Relaxed structures from a DFT study of the Nb vacancy on Al/Nb-terminated D022 Al3Nb(112)

They can include metastable forms and reference structures, such as a clean host or a free molecule. Learned potentials proposed many of the starting structures, and made any amorphous part.

A slab (Al60Nb19), relaxed in r2SCAN with the first 32 atoms held:
79
Lattice="10.1489 5.4228 0 0 10.8457 0 0 0 24" pbc="T T F"
Al 1.817 1.356 6.5
Al 4.354 2.711 6.5
Al 1.817 4.067 6.5
Al 6.891 4.067 6.5
Nb 4.354 5.423 6.5
Nb 9.428 5.423 6.5
Al 1.817 6.779 6.5
Al 6.891 6.779 6.5
Al 4.354 8.134 6.5
Al 9.428 8.134 6.5
Al 1.817 9.49 6.5
Al 6.891 9.49 6.5
Nb 4.354 10.846 6.5
Nb 9.428 10.846 6.5
Al 6.891 12.201 6.5
Al 9.428 13.557 6.5
Nb 0.728 2.711 8.792
Al 3.265 4.067 8.792
Al 0.728 5.423 8.792
Al 5.803 5.423 8.792
Al 3.265 6.779 8.792
Al 8.34 6.779 8.792
Nb 0.728 8.134 8.792
Nb 5.803 8.134 8.792
Al 3.265 9.49 8.792
Al 8.34 9.49 8.792
Al 0.728 10.846 8.792
Al 5.803 10.846 8.792
Al 3.265 12.201 8.792
Al 8.34 12.201 8.792
Nb 5.803 13.557 8.792
Al 8.34 14.913 8.792
Al 2.146 2.711 11.095
Al 4.692 4.063 11.074
Nb 2.155 5.423 11.075
Nb 7.247 5.423 11.089
Al 4.692 6.783 11.074
Al 9.763 6.769 11.104
Al 2.146 8.134 11.095
Al 7.234 8.132 11.103
Al 4.7 9.495 11.101
Al 9.77 9.49 11.091
Nb 2.15 10.846 11.104
Nb 7.235 10.846 11.094
Al 4.7 12.196 11.101
Al 9.77 12.202 11.092
Al 7.234 13.56 11.103
Al 9.763 14.922 11.104
Al 6.105 4.078 13.345
Al 3.592 5.423 13.343
Al 6.105 6.768 13.345
Al 1.077 1.379 13.397
Nb 3.595 2.706 13.378
Al 1.059 4.09 13.389
Al 1.059 6.755 13.389
Nb 3.595 8.14 13.378
Nb 8.671 8.112 13.427
Al 1.077 9.467 13.397
Al 6.12 9.486 13.418
Al 3.542 10.846 13.405
Al 8.643 10.846 13.387
Al 6.12 12.206 13.418
Nb 8.671 13.579 13.427
Al 8.749 5.423 13.497
Al 7.457 4.085 15.594
Nb 5.028 5.423 15.557
Al 7.457 6.761 15.594
Nb 5.01 10.846 15.595
Nb 10.11 10.845 15.578
Al 0.227 2.698 15.681
Al 2.568 4.116 15.684
Al 2.569 6.73 15.684
Al 0.227 8.146 15.681
Al 2.619 9.506 15.749
Al 7.612 9.532 15.708
Al 2.619 12.186 15.749
Al 7.612 12.16 15.708
Al 5.065 8.145 15.859
Al 5.065 13.547 15.86

A slab (Al60Nb19), relaxed in r2SCAN with the first 32 atoms held:
79
Lattice="10.1489 5.4228 0 0 10.8457 0 0 0 24" pbc="T T F"
Al 1.817 1.356 6.5
Al 4.354 2.711 6.5
Al 1.817 4.067 6.5
Al 6.891 4.067 6.5
Nb 4.354 5.423 6.5
Nb 9.428 5.423 6.5
Al 1.817 6.779 6.5
Al 6.891 6.779 6.5
Al 4.354 8.134 6.5
Al 9.428 8.134 6.5
Al 1.817 9.49 6.5
Al 6.891 9.49 6.5
Nb 4.354 10.846 6.5
Nb 9.428 10.846 6.5
Al 6.891 12.201 6.5
Al 9.428 13.557 6.5
Nb 0.728 2.711 8.792
Al 3.265 4.067 8.792
Al 0.728 5.423 8.792
Al 5.803 5.423 8.792
Al 3.265 6.779 8.792
Al 8.34 6.779 8.792
Nb 0.728 8.134 8.792
Nb 5.803 8.134 8.792
Al 3.265 9.49 8.792
Al 8.34 9.49 8.792
Al 0.728 10.846 8.792
Al 5.803 10.846 8.792
Al 3.265 12.201 8.792
Al 8.34 12.201 8.792
Nb 5.803 13.557 8.792
Al 8.34 14.913 8.792
Al 2.143 2.712 11.093
Al 4.694 4.069 11.087
Nb 2.163 5.418 11.079
Nb 7.24 5.429 11.118
Al 4.697 6.78 11.099
Al 9.764 6.756 11.112
Al 2.138 8.132 11.089
Al 7.226 8.136 11.099
Al 4.698 9.493 11.084
Al 9.769 9.489 11.084
Nb 2.151 10.846 11.119
Nb 7.239 10.845 11.087
Al 4.707 12.203 11.09
Al 9.77 12.206 11.074
Al 7.236 13.559 11.078
Al 9.76 14.92 11.112
Al 1.051 6.756 13.35
Nb 3.588 8.143 13.348
Al 1.083 1.379 13.411
Nb 3.612 2.709 13.356
Al 6.172 4.041 13.371
Al 1.09 4.091 13.391
Al 3.664 5.422 13.397
Al 6.161 6.802 13.418
Nb 8.655 8.113 13.445
Al 1.06 9.465 13.422
Al 6.109 9.519 13.393
Al 3.545 10.85 13.405
Al 8.665 10.862 13.375
Al 6.128 12.196 13.397
Nb 8.655 13.564 13.374
Al 8.687 5.416 13.547
Nb 0.007 5.428 15.56
Al 2.499 6.754 15.608
Nb 5.013 10.879 15.576
Al 0.213 2.627 15.744
Al 2.561 4.102 15.699
Al 7.721 4.165 15.735
Nb 7.728 6.915 15.742
Al 0.152 8.181 15.703
Al 5.192 8.158 15.681
Al 2.639 9.486 15.746
Al 7.581 9.617 15.7
Al 7.638 12.225 15.696
Al 5.255 5.426 15.834
Al 2.66 12.211 15.759
Al 5.146 13.554 15.771

A slab (Al60Nb19), relaxed in r2SCAN with the first 32 atoms held:
79
Lattice="10.1489 5.4228 0 0 10.8457 0 0 0 24" pbc="T T F"
Al 1.817 1.356 6.5
Al 4.354 2.711 6.5
Al 1.817 4.067 6.5
Al 6.891 4.067 6.5
Nb 4.354 5.423 6.5
Nb 9.428 5.423 6.5
Al 1.817 6.779 6.5
Al 6.891 6.779 6.5
Al 4.354 8.134 6.5
Al 9.428 8.134 6.5
Al 1.817 9.49 6.5
Al 6.891 9.49 6.5
Nb 4.354 10.846 6.5
Nb 9.428 10.846 6.5
Al 6.891 12.201 6.5
Al 9.428 13.557 6.5
Nb 0.728 2.711 8.792
Al 3.265 4.067 8.792
Al 0.728 5.423 8.792
Al 5.803 5.423 8.792
Al 3.265 6.779 8.792
Al 8.34 6.779 8.792
Nb 0.728 8.134 8.792
Nb 5.803 8.134 8.792
Al 3.265 9.49 8.792
Al 8.34 9.49 8.792
Al 0.728 10.846 8.792
Al 5.803 10.846 8.792
Al 3.265 12.201 8.792
Al 8.34 12.201 8.792
Nb 5.803 13.557 8.792
Al 8.34 14.913 8.792
Al 2.156 2.718 11.089
Al 4.692 4.075 11.096
Nb 2.174 5.427 11.088
Nb 7.237 5.424 11.114
Al 4.694 6.781 11.107
Al 9.763 6.763 11.099
Al 2.155 8.131 11.098
Al 7.214 8.13 11.089
Al 4.695 9.495 11.091
Al 9.773 9.486 11.063
Nb 2.141 10.845 11.107
Nb 7.237 10.846 11.08
Al 4.702 12.202 11.101
Al 9.77 12.207 11.076
Al 7.223 13.562 11.103
Al 9.759 14.918 11.107
Al 1.055 4.099 13.335
Al 8.674 10.842 13.343
Al 1.069 1.373 13.391
Nb 3.602 2.737 13.392
Al 6.152 4.053 13.381
Al 1.056 6.755 13.355
Al 6.164 6.794 13.418
Nb 3.603 8.143 13.42
Nb 8.689 8.103 13.359
Al 1.049 9.457 13.399
Al 6.132 9.497 13.357
Al 3.52 10.862 13.391
Al 6.138 12.199 13.411
Nb 8.657 13.557 13.413
Al 3.698 5.437 13.471
Al 8.681 5.404 13.533
Al 2.427 4.11 15.605
Al 2.41 6.779 15.64
Al 7.796 9.379 15.555
Nb 5.002 10.813 15.553
Nb 10.118 10.848 15.552
Al 0.178 2.635 15.651
Al 7.523 4.102 15.736
Al 7.6 6.707 15.746
Al 0.1 8.194 15.7
Al 2.532 9.519 15.731
Al 5.227 13.555 15.739
Al 5.181 8.134 15.792
Al 7.598 12.106 15.804
Al 2.597 12.221 15.754
Nb 6.342 10.161 17.481

A slab (Al60Nb19), relaxed in r2SCAN with the first 32 atoms held:
79
Lattice="10.1489 5.4228 0 0 10.8457 0 0 0 24" pbc="T T F"
Al 1.817 1.356 6.5
Al 4.354 2.711 6.5
Al 1.817 4.067 6.5
Al 6.891 4.067 6.5
Nb 4.354 5.423 6.5
Nb 9.428 5.423 6.5
Al 1.817 6.779 6.5
Al 6.891 6.779 6.5
Al 4.354 8.134 6.5
Al 9.428 8.134 6.5
Al 1.817 9.49 6.5
Al 6.891 9.49 6.5
Nb 4.354 10.846 6.5
Nb 9.428 10.846 6.5
Al 6.891 12.201 6.5
Al 9.428 13.557 6.5
Nb 0.728 2.711 8.792
Al 3.265 4.067 8.792
Al 0.728 5.423 8.792
Al 5.803 5.423 8.792
Al 3.265 6.779 8.792
Al 8.34 6.779 8.792
Nb 0.728 8.134 8.792
Nb 5.803 8.134 8.792
Al 3.265 9.49 8.792
Al 8.34 9.49 8.792
Al 0.728 10.846 8.792
Al 5.803 10.846 8.792
Al 3.265 12.201 8.792
Al 8.34 12.201 8.792
Nb 5.803 13.557 8.792
Al 8.34 14.913 8.792
Al 2.166 2.713 11.089
Al 4.697 4.063 11.082
Nb 2.159 5.421 11.08
Nb 7.236 5.425 11.072
Al 4.689 6.783 11.075
Al 9.773 6.781 11.108
Al 2.163 8.131 11.086
Al 7.22 8.138 11.087
Al 4.693 9.504 11.111
Al 9.776 9.493 11.089
Nb 2.153 10.846 11.12
Nb 7.238 10.85 11.097
Al 4.696 12.199 11.113
Al 9.777 12.201 11.095
Al 7.233 13.558 11.099
Al 9.767 14.918 11.093
Al 1.094 1.379 13.438
Nb 3.61 2.71 13.378
Al 1.062 4.047 13.402
Al 6.137 4.077 13.356
Al 3.608 5.423 13.357
Al 8.688 5.442 13.377
Al 1.07 6.741 13.401
Al 6.107 6.78 13.351
Nb 3.571 8.147 13.394
Nb 8.642 8.145 13.37
Al 1.079 9.459 13.376
Al 6.12 9.49 13.42
Al 8.66 10.848 13.386
Al 6.141 12.184 13.41
Nb 8.689 13.564 13.411
Al 3.539 10.868 13.471
Al 2.564 4.041 15.641
Al 7.574 4.11 15.64
Nb 5.08 5.428 15.568
Al 7.532 6.747 15.595
Nb 5.073 10.824 15.623
Nb 10.127 10.798 15.592
Al 0.044 2.684 15.737
Al 2.585 6.697 15.702
Al 7.618 9.53 15.701
Al 0.065 10.818 15.7
Al 7.678 12.161 15.727
Al 5.184 13.554 15.742
Al 0.19 8.061 15.76
Al 2.66 9.551 15.756
Al 5.096 8.134 15.861
